Relaxed point defects in CaSi2B2O8 (Pnma)

Each is one defect in a periodic cell, named by the atoms that it adds and removes. Nearby atoms may have rearranged, and its site needn't be the most stable one. Unless it was free, the lattice is the bulk crystal's, which may come from another functional.

One interstitial P atom (B16Ca8O64PSi16, charge +2, atomic moments summing to 0.6 μB), loosely relaxed in r2SCAN:
105
Lattice="-8.0381 -7.7341 0 8.0381 -7.7341 0 0 -7.7341 8.7725" pbc="T T T"
B -1.68 -12.232 0.401
B 6.361 -7.101 0.398
O -1.54 -5.801 0.518
O 2.51 -11.478 0.592
O -5.529 -7.858 0.592
O -1.277 -13.534 0.676
Ca 1.278 -13.534 0.73
O 2.3 -8.041 0.72
B -2.093 -7.12 0.694
Ca 0.749 -5.8 0.712
B -2.093 -4.481 0.695
O 2.3 -3.558 0.72
P 3.621 -5.801 1.021
O -1.042 -11.243 1.123
O 6.998 -8.091 1.122
O -0.983 -8.001 1.179
O -0.982 -3.6 1.178
O 4.842 -12.222 1.643
O -3.779 -9.678 1.561
O 4.259 -9.657 1.561
O -3.197 -7.112 1.642
O -3.542 -12.321 1.688
Si 3.639 -11.157 1.711
Si -4.4 -8.178 1.711
O 4.493 -7.014 1.692
Si -4.606 -11.02 1.83
Si 3.43 -8.316 1.831
Si -0.435 -15.887 2.674
O 0.805 -14.866 2.737
O 0.806 -12.203 2.736
Si -0.435 -11.183 2.675
Si -0.422 -8.162 2.701
Si -0.421 -3.439 2.701
O 0.802 -7.111 2.804
O 0.804 -4.49 2.804
O 0.095 -17.388 2.901
O 0.093 -9.682 2.904
O 2.995 -11.249 3.194
O -5.044 -8.086 3.194
O -5.111 -11.205 3.341
O 2.923 -8.134 3.341
O 2.579 -13.534 3.644
O -1.6 -15.472 3.721
B 1.967 -14.853 3.654
Ca 4.978 -13.535 3.726
B 1.967 -12.216 3.654
O -1.599 -11.6 3.723
B -6.152 -12.226 3.781
O 6.494 -11.536 3.803
O -1.545 -7.798 3.804
B 1.885 -7.111 3.782
O -5.505 -13.536 3.87
Ca -3.089 -13.534 3.907
O -2.548 -17.347 5.001
O 1.621 -15.378 4.996
O 1.62 -11.691 4.996
O -2.547 -9.723 4.999
B -1.932 -16.05 5.07
O -6.581 -11.653 5.054
B -1.932 -11.02 5.07
B 6.084 -10.928 5.082
Ca 3.068 -9.701 5.119
Ca -4.969 -9.635 5.119
B -1.955 -8.407 5.082
O 1.456 -7.682 5.054
O 4.975 -15.232 5.507
O 4.976 -11.838 5.507
O -2.957 -15.095 5.6
O -2.958 -11.973 5.601
O -0.107 -13.535 5.852
O -0.262 -5.8 5.913
O -0.763 -16.058 5.951
O -0.763 -11.011 5.952
Si 0.342 -19.78 6.146
O -0.87 -18.705 6.077
Si 0.471 -15.022 6.077
Si 0.47 -12.048 6.077
O -0.871 -8.363 6.078
Si 0.341 -7.288 6.146
Si 4.415 -15.018 6.997
O 3.795 -13.534 7.017
Si 4.416 -12.05 6.996
O -4.856 -16.032 7.094
Si -3.591 -15.033 7.094
Si -3.591 -12.036 7.094
O -4.856 -11.036 7.094
O 3.273 -16.099 7.291
O 3.273 -10.97 7.291
O -4.107 -13.534 7.419
O 0.988 -19.722 7.649
O 1.043 -15.154 7.604
O -7.051 -15.081 7.649
O 1.043 -11.914 7.603
B 2.061 -18.742 8.027
O 1.426 -17.446 7.994
Ca -0.896 -17.255 8.033
B -5.978 -16.061 8.026
Ca -0.897 -9.815 8.033
O 1.426 -9.623 7.992
O -2.408 -19.582 8.089
B 2.046 -16.151 8.094
O 5.629 -15.219 8.09
B 2.046 -10.918 8.093
O -2.497 -15.508 8.194
O -2.497 -11.561 8.195

One interstitial Ni atom (B16Ca8NiO64Si16, charge +2, atomic moments summing to 1.9 μB), loosely relaxed in r2SCAN:
105
Lattice="-8.0381 -7.7341 0 8.0381 -7.7341 0 0 -7.7341 8.7725" pbc="T T T"
O -1.594 -5.8 0.512
O -1.463 -13.534 0.616
O 2.459 -11.601 0.6
O -5.58 -7.734 0.6
O 2.537 -7.584 0.603
O 2.536 -4.018 0.603
Ca 0.966 -13.534 0.677
B -2.003 -12.19 0.679
B -2.132 -7.132 0.684
B 6.036 -7.145 0.68
Ca 0.609 -5.801 0.687
Ni 3.581 -5.801 0.696
B -2.132 -4.468 0.685
O -1.029 -11.258 1.209
O 7.009 -8.076 1.21
O -0.995 -8.001 1.166
O -0.994 -3.6 1.166
O 4.101 -9.691 1.394
O -3.937 -9.643 1.394
O -3.249 -12.227 1.584
O 4.79 -7.107 1.586
O 4.823 -12.205 1.654
Si 3.569 -11.2 1.703
Si -4.46 -11.101 1.727
Si 3.579 -8.233 1.728
Si -4.469 -8.134 1.702
O -3.216 -7.129 1.654
Si -0.431 -15.903 2.725
Si -0.431 -11.167 2.724
Si -0.436 -8.161 2.69
O 0.815 -7.131 2.748
O 0.815 -4.469 2.747
Si -0.436 -3.44 2.691
O 0.797 -14.859 2.769
O 0.797 -12.21 2.769
O 0.104 -17.409 2.953
O 0.104 -9.661 2.953
O 2.99 -11.266 3.216
O -5.046 -11.233 3.213
O -5.048 -8.068 3.216
O 2.992 -8.101 3.213
O 2.604 -5.8 3.633
B 1.933 -14.85 3.694
Ca 4.94 -13.535 3.7
B -6.096 -12.226 3.67
B 1.933 -12.219 3.694
B 1.942 -7.109 3.669
O -1.583 -15.504 3.796
O 2.542 -13.534 3.77
O -1.583 -11.564 3.795
O 6.472 -11.584 3.77
O -1.566 -7.752 3.77
Ca -3.016 -13.534 3.873
O 1.544 -15.437 4.999
O -6.46 -11.712 4.996
O 1.544 -11.631 4.999
O 5.475 -9.687 5.009
O -2.564 -9.649 5.009
O 1.578 -7.624 4.996
B -1.964 -16.105 5.109
B -1.963 -10.965 5.109
B 6.107 -10.991 5.069
Ca -4.964 -9.665 5.071
Ca 3.074 -9.669 5.073
B -1.931 -8.345 5.069
O -3.033 -15.168 5.589
O 5.047 -15.106 5.561
O 5.046 -11.964 5.56
O -3.032 -11.901 5.589
O -0.152 -13.534 5.823
O -0.137 -5.801 5.92
O -0.802 -18.717 5.983
O -0.824 -16.077 6.03
O -0.824 -10.992 6.03
O -0.801 -8.353 5.982
Si 0.424 -19.763 6.093
Si 0.405 -15.031 6.075
Si 0.406 -12.038 6.075
Si 0.424 -7.306 6.093
O 3.167 -18.704 7.144
O -4.872 -16.099 7.145
Si -3.633 -15.056 7.099
Si 4.503 -15.07 7.067
Si -3.634 -12.014 7.1
Si 4.502 -12 7.066
O 3.215 -16.031 7.155
O 3.216 -11.039 7.156
O -4.14 -13.535 7.348
O 4.011 -13.535 7.499
O 0.959 -19.563 7.62
O -7.079 -15.24 7.62
O 1.009 -15.119 7.596
O 1.009 -11.95 7.596
B 2.069 -18.685 8.101
Ca -0.887 -17.38 8.093
B -5.97 -16.118 8.101
B 2.075 -16.032 8.054
B 2.075 -11.037 8.054
Ca -0.887 -9.688 8.094
O -2.42 -19.339 8.17
O -2.525 -15.51 8.193
O 5.619 -15.465 8.171
O -2.526 -11.559 8.193
O 1.525 -17.333 8.281
O 1.525 -9.736 8.281

One interstitial Ni atom (B16Ca8NiO64Si16, charge +4), loosely relaxed in r2SCAN:
105
Lattice="-8.0381 -7.7341 0 8.0381 -7.7341 0 0 -7.7341 8.7725" pbc="T T T"
O -1.446 -13.573 0.598
O 2.527 -11.627 0.596
O 2.527 -7.713 0.596
O -1.445 -5.768 0.604
Ca 0.898 -13.41 0.685
B -2.064 -12.245 0.657
O -5.74 -8.164 0.708
B -2.066 -7.095 0.658
B 5.988 -7.136 0.658
Ca 0.905 -5.924 0.685
B -2.052 -4.473 0.658
O 2.307 -3.451 0.702
Ni 0.943 -1.939 0.954
O 7.154 -8.142 1.131
O -0.881 -3.462 1.129
O -1.026 -11.331 1.197
O -1.03 -8.013 1.197
O 4.146 -9.669 1.403
O -3.3 -12.279 1.481
O -3.723 -9.672 1.547
O -3.306 -7.064 1.477
O 4.939 -12.147 1.646
O 4.94 -7.192 1.647
Si 3.637 -11.171 1.69
Si -4.385 -11.13 1.734
Si -4.388 -8.214 1.736
Si 3.637 -8.167 1.691
Si -0.402 -15.857 2.707
Si -0.436 -11.172 2.707
Si -0.437 -8.169 2.707
Si -0.401 -3.48 2.705
O 0.31 -17.402 2.764
O 0.839 -14.841 2.752
O 0.817 -12.197 2.791
O 0.816 -7.144 2.791
O 0.838 -4.497 2.756
O 0.1 -9.67 2.938
O -5 -11.286 3.214
O 3.048 -11.303 3.197
O -5.002 -8.056 3.216
O 3.047 -8.039 3.197
B 1.962 -14.851 3.703
Ca -3.085 -13.549 3.727
Ca 4.952 -13.525 3.724
B -6.075 -12.223 3.704
B 1.969 -12.21 3.692
B 1.967 -7.13 3.692
O -1.534 -15.604 3.781
O -5.479 -13.535 3.802
O 2.559 -13.54 3.804
O -1.603 -11.558 3.766
O 6.503 -11.465 3.778
O -1.604 -7.782 3.767
O 1.56 -15.474 4.976
O -6.475 -11.601 4.977
O 1.617 -11.633 5.008
Ca 3.119 -9.67 4.992
O 1.615 -7.706 5.009
O -2.573 -17.403 5.076
B -1.941 -16.112 5.12
B -1.936 -11.012 5.091
B 6.097 -10.961 5.118
Ca -4.909 -9.67 5.09
O -2.517 -9.67 5.107
B -1.937 -8.328 5.092
O -2.992 -15.138 5.548
O 5.047 -11.934 5.548
O 5.041 -15.127 5.569
O -2.997 -11.946 5.569
O -0.08 -13.567 5.807
O -0.08 -5.774 5.812
O -0.798 -18.71 6.018
O -0.799 -16.098 6.019
O -0.769 -11.044 5.994
O -0.769 -8.296 5.996
Si 0.443 -19.739 6.083
Si 0.442 -15.069 6.083
Si 0.47 -12.079 6.065
Si 0.47 -7.262 6.068
O 3.222 -16.084 7.143
Si -3.542 -15.024 7.067
Si 4.432 -15.018 7.067
Si -3.608 -12.059 7.067
Si 4.498 -12.049 7.068
O -4.815 -10.99 7.144
O -4.769 -16.087 7.221
O 3.27 -10.987 7.218
O -4.144 -13.554 7.345
O 3.899 -13.522 7.345
O 1.021 -19.618 7.599
O 1.021 -15.189 7.599
O -6.937 -15.071 7.59
O 1.101 -12.007 7.587
Ca -1.294 -9.672 7.815
B -5.947 -16.04 7.978
B 2.093 -11.04 7.976
O 1.354 -9.672 7.969
O -2.378 -19.395 8.124
B 2.117 -18.723 8.088
Ca -0.882 -17.404 8.123
B 2.116 -16.083 8.087
O -2.377 -15.408 8.122
O 5.574 -15.435 8.156
O -2.464 -11.645 8.155
O 1.537 -17.403 8.258

One interstitial Ni atom (B16Ca8NiO64Si16), loosely relaxed in r2SCAN:
105
Lattice="-8.0381 -7.7341 0 8.0381 -7.7341 0 0 -7.7341 8.7725" pbc="T T T"
O -5.481 -7.621 0.536
O 2.558 -3.979 0.536
O -1.499 -13.524 0.601
O 2.438 -11.544 0.585
O 2.437 -7.791 0.586
O -1.5 -5.81 0.6
Ca 0.906 -13.504 0.661
B -2.082 -12.2 0.702
B -2.081 -7.135 0.701
B 5.903 -7.09 0.699
Ca 0.905 -5.831 0.661
B -2.136 -4.51 0.699
O -0.995 -11.273 1.163
O -0.994 -8.061 1.162
O 6.936 -8.033 1.198
O -1.103 -3.566 1.196
Ni -6.964 -9.669 1.432
O -3.925 -9.667 1.408
O 4.141 -9.667 1.421
O 4.765 -12.249 1.617
O 4.766 -7.085 1.617
O -3.174 -12.181 1.662
Si -4.445 -11.183 1.683
Si 3.57 -11.163 1.678
Si -4.445 -8.152 1.684
Si 3.571 -8.172 1.678
O -3.174 -7.154 1.659
Si -0.415 -15.874 2.668
O 0.812 -12.2 2.741
Si -0.428 -11.168 2.686
Si -0.428 -8.167 2.686
O 0.813 -7.135 2.743
Si -0.416 -3.464 2.667
O 0.8 -14.801 2.755
O 0.8 -4.534 2.754
O 0.108 -9.667 2.946
O 0.107 -17.403 3.085
O -5.035 -11.312 3.196
O 2.987 -11.246 3.194
O 2.989 -8.087 3.195
O -5.035 -8.022 3.196
B 1.937 -14.815 3.68
Ca -3.092 -13.529 3.703
Ca 4.946 -13.541 3.702
B -6.101 -12.253 3.68
B 1.934 -12.194 3.678
B 1.935 -7.14 3.679
O -1.546 -15.475 3.774
O 2.547 -13.504 3.78
O -1.544 -11.578 3.787
O 6.493 -11.594 3.776
O -1.544 -7.757 3.785
O 2.548 -5.83 3.781
O -2.533 -17.401 4.975
O 1.544 -15.419 4.973
O -6.494 -11.649 4.973
O 1.529 -11.594 4.975
Ca -4.975 -9.667 5.04
O -2.571 -9.667 4.975
Ca 3.115 -9.668 5.021
O 1.531 -7.74 4.976
B -1.934 -16.079 5.065
B -1.96 -10.98 5.079
B 6.103 -10.989 5.066
B -1.959 -8.354 5.079
O -3.01 -15.147 5.545
O 5.015 -15.146 5.55
O -3.023 -11.923 5.55
O 5.028 -11.921 5.546
O -0.117 -13.51 5.834
O -0.116 -5.823 5.834
O -0.816 -18.737 6.011
O -0.815 -16.066 6.01
O -0.842 -10.979 6.024
O -0.841 -8.356 6.024
Si 0.415 -19.781 6.065
Si 0.415 -15.02 6.064
Si 0.408 -11.998 6.071
Si 0.407 -7.335 6.07
O -4.839 -16.081 7.097
O 3.187 -16.074 7.117
Si -3.593 -15.042 7.058
Si 4.422 -15.034 7.06
Si -3.617 -12.035 7.06
Si 4.444 -12.027 7.058
O -4.852 -10.995 7.116
O 3.198 -10.989 7.097
O -4.148 -13.544 7.299
O 3.889 -13.526 7.299
O 1.002 -19.675 7.578
O -7.046 -15.217 7.587
O 1.002 -15.129 7.577
O 0.99 -11.852 7.588
B 2.055 -18.716 8.044
B 2.055 -16.087 8.044
Ca -0.945 -17.402 8.077
O 1.441 -17.402 8.102
B -5.907 -16.036 8.071
B 2.13 -11.033 8.071
Ca -0.965 -9.667 8.145
O -2.488 -19.346 8.169
O -2.487 -15.456 8.168
O 5.531 -15.432 8.169
O -2.508 -11.637 8.169
O 1.611 -9.667 8.371

One interstitial Ni atom (B16Ca8NiO64Si16, charge -2), loosely relaxed in r2SCAN:
105
Lattice="-8.0381 -7.7341 0 8.0381 -7.7341 0 0 -7.7341 8.7725" pbc="T T T"
O -5.474 -7.716 0.535
O 2.566 -3.903 0.534
O 2.498 -11.632 0.576
O 2.501 -7.721 0.573
O -1.415 -13.563 0.653
Ca 1.02 -13.615 0.652
B -2.151 -12.292 0.689
B -2.15 -7.06 0.692
B 6.01 -7.144 0.73
O -1.412 -5.79 0.666
Ca 1.023 -5.738 0.655
B -2.029 -4.476 0.734
O -1.139 -11.214 1.2
O -1.139 -8.142 1.199
O 7.094 -8.084 1.186
O -0.949 -3.531 1.187
Ni -2.745 -9.674 1.443
O 4.115 -9.677 1.354
O -3.276 -12.36 1.528
O -3.276 -6.992 1.528
O 4.882 -12.151 1.673
Si 3.602 -11.175 1.67
Si -4.436 -10.984 1.732
Si -4.436 -8.367 1.731
Si 3.604 -8.178 1.669
O 4.885 -7.202 1.672
O -5.473 -9.676 2.156
Si -0.356 -15.887 2.71
O 0.923 -14.89 2.725
O 0.782 -12.184 2.698
Si -0.478 -11.173 2.69
Si -0.477 -8.182 2.689
O 0.782 -7.17 2.697
O 0.922 -4.46 2.725
Si -0.357 -3.465 2.71
O 0.076 -9.677 2.949
O 0.012 -17.41 3.072
O 2.969 -11.218 3.165
O 2.969 -8.137 3.163
O -4.781 -11.662 3.285
O -4.781 -7.688 3.284
Ca 4.847 -13.639 3.637
Ca -3.192 -13.446 3.638
B 2.029 -14.764 3.705
B -6.009 -12.322 3.704
B 1.88 -12.119 3.677
B 1.882 -7.234 3.674
O -1.478 -15.403 3.78
O 6.56 -11.684 3.78
O -1.54 -11.61 3.825
O -1.54 -7.744 3.823
O 2.445 -13.397 3.921
O 2.448 -5.956 3.913
Ca -4.953 -9.676 4.652
O 1.456 -11.453 4.933
O 5.568 -9.676 4.892
O 1.459 -7.897 4.932
B -1.908 -16.062 5.03
O 1.579 -15.457 4.96
O -6.457 -11.632 4.961
B 6.13 -11.025 5.03
O -2.551 -9.676 4.998
B -1.958 -10.996 5.113
Ca 3.153 -9.676 5.062
B -1.956 -8.357 5.112
O -3.006 -15.168 5.515
O 5.034 -11.92 5.516
O 5.052 -15.146 5.591
O -2.988 -11.94 5.593
O -0.035 -13.515 5.791
O -0.035 -5.838 5.791
O -0.788 -18.756 5.986
O -0.789 -16.064 5.986
Si 0.461 -19.787 6.051
Si 0.461 -15.034 6.051
Si 0.429 -11.988 6.069
O -0.843 -10.993 6.065
O -0.84 -8.361 6.063
Si 0.43 -7.365 6.068
Si -3.577 -15.027 7.04
Si 4.462 -12.059 7.041
O -4.799 -16.083 7.086
O 3.212 -16.099 7.135
Si 4.447 -15.065 7.09
Si -3.593 -12.024 7.091
O -4.824 -10.987 7.141
O 3.235 -11.009 7.082
O 3.892 -13.557 7.282
O -4.154 -13.531 7.276
O 1.015 -19.659 7.577
O -6.998 -15.169 7.567
O 1.014 -15.163 7.578
O 1.039 -11.919 7.568
Ca -0.907 -17.409 8.008
O -2.396 -19.475 8.094
B 2.095 -18.73 8.058
B -5.895 -16.088 8.083
B 2.096 -16.092 8.056
O -2.394 -15.336 8.093
B 2.142 -11.001 8.082
Ca -0.855 -9.677 8.123
O 1.533 -9.677 8.143
O 1.494 -17.41 8.203
O 5.577 -15.447 8.197
O -2.461 -11.65 8.198

One interstitial Ni atom (B16Ca8NiO64Si16, charge -4), loosely relaxed in r2SCAN:
105
Lattice="-8.0381 -7.7341 0 8.0381 -7.7341 0 0 -7.7341 8.7725" pbc="T T T"
O -1.494 -13.661 0.506
O -5.394 -7.72 0.545
O -1.489 -5.695 0.524
O 2.662 -3.895 0.54
B -2.053 -12.3 0.65
O 2.477 -11.59 0.555
O 2.475 -7.763 0.552
Ca 0.862 -13.419 0.741
B 5.935 -7.202 0.697
B -2.054 -7.054 0.654
Ca 0.869 -5.928 0.736
B -2.1 -4.417 0.703
O -0.842 -11.493 1.037
O -0.85 -7.871 1.043
O 7.015 -8.133 1.197
O -1.02 -3.485 1.199
O 4.101 -9.676 1.391
O -3.139 -12.271 1.559
O -3.144 -7.087 1.559
O 4.824 -12.169 1.659
Si 3.555 -11.167 1.688
Si -4.368 -10.939 1.739
Si -4.387 -8.413 1.737
Si 3.555 -8.184 1.685
O 4.823 -7.182 1.654
Ni -2.597 -9.659 1.837
O -5.472 -9.679 2.17
Si -0.564 -10.904 2.629
Si -0.551 -8.444 2.633
Si -0.387 -15.894 2.698
O 0.894 -14.905 2.676
O 0.904 -4.443 2.672
Si -0.381 -3.458 2.698
O 0.707 -12.135 2.762
O 0.71 -7.214 2.762
O 0.549 -9.676 2.969
O -0.004 -17.41 3.076
O 2.952 -11.229 3.18
O 2.954 -8.119 3.179
O -4.777 -11.675 3.26
O -4.786 -7.676 3.257
Ca 4.876 -13.684 3.622
Ca -3.157 -13.404 3.623
B 2.006 -14.757 3.66
B -6.024 -12.326 3.659
B 1.795 -12.114 3.669
B 1.801 -7.235 3.67
O -1.498 -15.407 3.777
O 6.549 -11.684 3.779
O 2.409 -13.402 3.874
O -1.456 -11.611 3.887
O -1.459 -7.747 3.88
O 2.412 -5.948 3.877
Ca -4.913 -9.675 4.614
O 1.543 -15.464 4.915
O -6.492 -11.617 4.913
O 5.537 -9.68 4.893
B -1.929 -16.067 5.036
O 1.488 -11.498 5.001
B 6.112 -11.026 5.036
Ca 3.063 -9.676 5.026
O 1.49 -7.856 4.999
B -1.916 -11.002 5.116
O -2.524 -9.678 5.059
B -1.918 -8.354 5.114
O -3.011 -15.152 5.513
O 5.032 -11.942 5.512
O 5.057 -15.147 5.587
O -2.977 -11.944 5.593
O -0.053 -13.523 5.823
O -0.048 -5.829 5.818
Si 0.448 -19.773 6.028
O -0.804 -18.747 5.984
O -0.807 -16.076 5.982
Si 0.443 -15.047 6.029
Si 0.44 -12.003 6.117
O -0.83 -11.005 6.132
O -0.832 -8.345 6.127
Si 0.44 -7.349 6.113
Si -3.58 -15.023 7.042
Si 4.459 -12.065 7.04
O -4.806 -16.071 7.078
O 3.174 -16.107 7.084
Si 4.427 -15.098 7.072
Si -3.608 -11.992 7.076
O -4.858 -10.979 7.089
O 3.232 -11.017 7.07
O 3.924 -13.576 7.296
O -4.118 -13.513 7.297
O 1.032 -19.672 7.538
O 1.024 -15.154 7.54
O -6.992 -15.15 7.624
O 1.051 -11.942 7.627
B 2.068 -18.72 8.02
B 2.065 -16.103 8.018
O -2.406 -19.446 8.08
Ca -0.999 -17.414 8.148
O 1.451 -17.412 8.142
B -5.878 -16.072 8.114
O -2.401 -15.366 8.079
B 2.166 -11.015 8.114
Ca -0.843 -9.676 8.122
O 5.491 -15.575 8.204
O -2.543 -11.521 8.208
O 1.554 -9.678 8.173

One interstitial Ni atom (B16Ca8NiO64Si16, charge -3, atomic moments summing to 0.6 μB), loosely relaxed in r2SCAN:
105
Lattice="-8.0381 -7.7341 0 8.0381 -7.7341 0 0 -7.7341 8.7725" pbc="T T T"
Ni 3.933 -5.938 0.342
O -1.368 -13.499 0.624
B -2.023 -12.179 0.603
O 2.428 -11.463 0.569
O -5.574 -7.839 0.61
B 6.075 -7.148 0.644
Ca 0.978 -13.559 0.691
O 2.019 -8.343 0.733
B -2.064 -7.073 0.748
Ca 1.08 -5.9 0.678
O -1.471 -5.764 0.656
B -2.083 -4.447 0.734
O 2.34 -3.579 0.696
O 7.189 -8.061 1.128
O -1.03 -11.203 1.163
O -1.037 -8.027 1.249
O -1.031 -3.504 1.225
O 4.142 -9.527 1.4
O -3.815 -9.644 1.523
Si 3.473 -7.945 1.488
O -3.232 -12.197 1.552
O 4.786 -12.118 1.581
Si 3.591 -11.018 1.638
O -3.231 -7.07 1.615
Si -4.458 -11.127 1.706
Si -4.414 -8.15 1.706
O 5.041 -7.188 1.673
Si -0.399 -15.915 2.681
O 0.802 -12.167 2.711
Si -0.455 -11.157 2.678
Si -0.434 -3.462 2.738
O 0.831 -14.872 2.762
Si -0.463 -8.132 2.767
O 0.783 -7.108 2.848
O 0.832 -4.469 2.774
O 0.106 -17.417 2.992
O 0.03 -9.657 3.019
O 3.066 -7.929 3.14
O -4.982 -11.292 3.237
O 2.974 -11.192 3.152
O -5.006 -8.04 3.216
Ca -3.176 -13.621 3.648
O 2.532 -13.497 3.631
B 1.949 -12.171 3.619
B 1.96 -14.827 3.666
B -6.089 -12.189 3.724
O -1.561 -11.664 3.749
B 1.979 -7.122 3.703
O -1.516 -15.486 3.776
O 6.496 -11.61 3.844
O -5.535 -13.508 3.922
O -1.609 -7.761 3.857
Ca 4.81 -13.602 4.132
O -2.498 -17.388 5.007
O 1.593 -15.413 4.981
O 1.577 -11.633 4.958
O -6.502 -11.546 4.984
O -2.501 -9.77 4.99
O 1.62 -7.795 4.994
B -1.902 -16.082 5.071
B -1.912 -11.078 5.066
Ca 3.185 -9.761 5.108
B 6.085 -11.011 5.169
Ca -4.863 -9.548 5.197
B -1.968 -8.416 5.181
O -2.965 -15.131 5.573
O -2.947 -12.039 5.566
O 4.994 -15.367 5.716
O 5.025 -11.849 5.657
O -0.065 -5.842 5.72
O -0.066 -13.548 5.821
O -0.777 -16.078 5.986
O -0.775 -11.05 5.978
O -0.748 -8.401 6.017
Si 0.44 -19.801 6.059
O -0.783 -18.754 6.061
Si 0.465 -15.049 6.082
Si 0.484 -12.051 6.083
Si 0.469 -7.342 6.05
O 3.548 -13.603 6.253
Si -3.541 -15.049 7.089
Si -3.54 -12.067 7.075
O -4.791 -11.062 7.102
O -4.769 -16.088 7.158
Si 4.285 -12.343 7.18
O 3.209 -11.038 7.209
O 3.168 -16.142 7.285
Si 4.253 -14.849 7.262
O -4.087 -13.559 7.384
O 1.101 -19.865 7.544
O 0.961 -15.2 7.608
O -6.947 -15.08 7.557
O 1.008 -11.931 7.616
O 1.338 -17.558 7.795
B 2.054 -18.8 7.973
B -5.951 -16.081 8.03
O 1.431 -9.629 7.997
O -2.417 -19.345 8.116
Ca -1 -17.402 8.063
B 1.954 -16.254 8.078
O 5.692 -15.46 8.137
O -2.412 -11.625 8.147
B 2.065 -10.951 8.065
Ca -0.972 -9.663 8.076
O -2.412 -15.425 8.185

One interstitial Ni atom (B16Ca8NiO64Si16, charge -1, atomic moments summing to 0.9 μB), loosely relaxed in r2SCAN:
105
Lattice="-8.0381 -7.7341 0 8.0381 -7.7341 0 0 -7.7341 8.7725" pbc="T T T"
O -5.426 -7.601 0.466
O 2.611 -4.001 0.465
O -1.512 -13.536 0.628
O 2.442 -11.563 0.579
O 2.441 -7.772 0.579
O -1.513 -5.799 0.628
Ca 0.931 -13.529 0.654
B -2.149 -12.206 0.713
B -2.15 -7.128 0.713
B 5.927 -7.107 0.71
Ca 0.931 -5.806 0.654
B -2.112 -4.493 0.71
O -1.017 -11.296 1.15
O 7.008 -8.055 1.187
O -1.018 -8.038 1.151
O -1.03 -3.545 1.187
O 4.111 -9.666 1.416
O -3.415 -9.669 1.49
O -3.251 -12.166 1.614
O 4.8 -12.201 1.644
O -3.251 -7.169 1.616
O 4.801 -7.133 1.644
Si 3.563 -11.167 1.678
Si -4.491 -10.966 1.695
Ni -6.388 -9.667 1.666
Si -4.49 -8.371 1.694
Si 3.563 -8.165 1.679
Si -0.446 -15.846 2.704
O 0.857 -14.884 2.725
O 0.775 -12.208 2.735
Si -0.467 -11.169 2.667
Si -0.466 -8.168 2.668
O 0.774 -7.127 2.735
O 0.856 -4.451 2.725
Si -0.446 -3.489 2.704
O 0.081 -9.668 2.918
O 0.031 -17.401 2.962
O 2.953 -11.243 3.181
O 2.953 -8.092 3.181
O -4.88 -11.447 3.293
O -4.879 -7.888 3.293
Ca 4.835 -13.664 3.636
Ca -3.203 -13.403 3.634
B 1.98 -14.824 3.698
B -6.059 -12.245 3.698
B 1.886 -12.173 3.681
B 1.885 -7.162 3.681
O -1.546 -15.431 3.797
O 2.478 -13.472 3.848
O -1.563 -11.57 3.791
O 6.492 -11.637 3.796
O -1.563 -7.764 3.791
O 2.477 -5.863 3.848
O 5.501 -9.667 4.938
O 1.516 -15.461 4.963
O -6.522 -11.608 4.964
O 1.482 -11.54 4.958
Ca -4.953 -9.667 5.001
O -2.579 -9.667 4.994
Ca 3.107 -9.667 5.018
O 1.482 -7.795 4.958
B -1.961 -16.065 5.074
B -1.974 -10.98 5.085
B 6.077 -11.003 5.073
B -1.973 -8.354 5.085
O -3.04 -15.148 5.534
O 4.998 -11.92 5.534
O 5.019 -15.147 5.571
O -3.02 -11.922 5.57
O -0.099 -13.515 5.815
O -0.099 -5.82 5.815
O -0.84 -18.74 6.018
O -0.84 -16.062 6.019
O -0.858 -10.981 6.031
O -0.857 -8.353 6.032
Si 0.404 -19.769 6.066
Si 0.405 -15.034 6.066
Si 0.396 -11.996 6.065
Si 0.396 -7.338 6.066
O -4.859 -16.084 7.052
O 3.185 -16.085 7.121
Si -3.618 -15.036 7.053
Si 4.42 -15.044 7.075
Si -3.618 -12.025 7.075
Si 4.42 -12.034 7.053
O -4.853 -10.984 7.121
O 3.179 -10.986 7.052
O -4.162 -13.529 7.287
O 3.875 -13.54 7.288
O 1.003 -19.675 7.573
O -7.067 -15.208 7.581
O 1.003 -15.127 7.574
O 0.97 -11.861 7.582
B 2.049 -18.714 8.044
B 2.049 -16.089 8.044
O -2.488 -19.38 8.139
Ca -1.024 -17.402 8.138
O 1.431 -17.401 8.125
B -5.912 -16.037 8.061
O -2.488 -15.423 8.139
B 2.126 -11.032 8.061
Ca -0.924 -9.667 8.091
O 5.537 -15.448 8.183
O -2.501 -11.621 8.183
O 1.564 -9.668 8.317
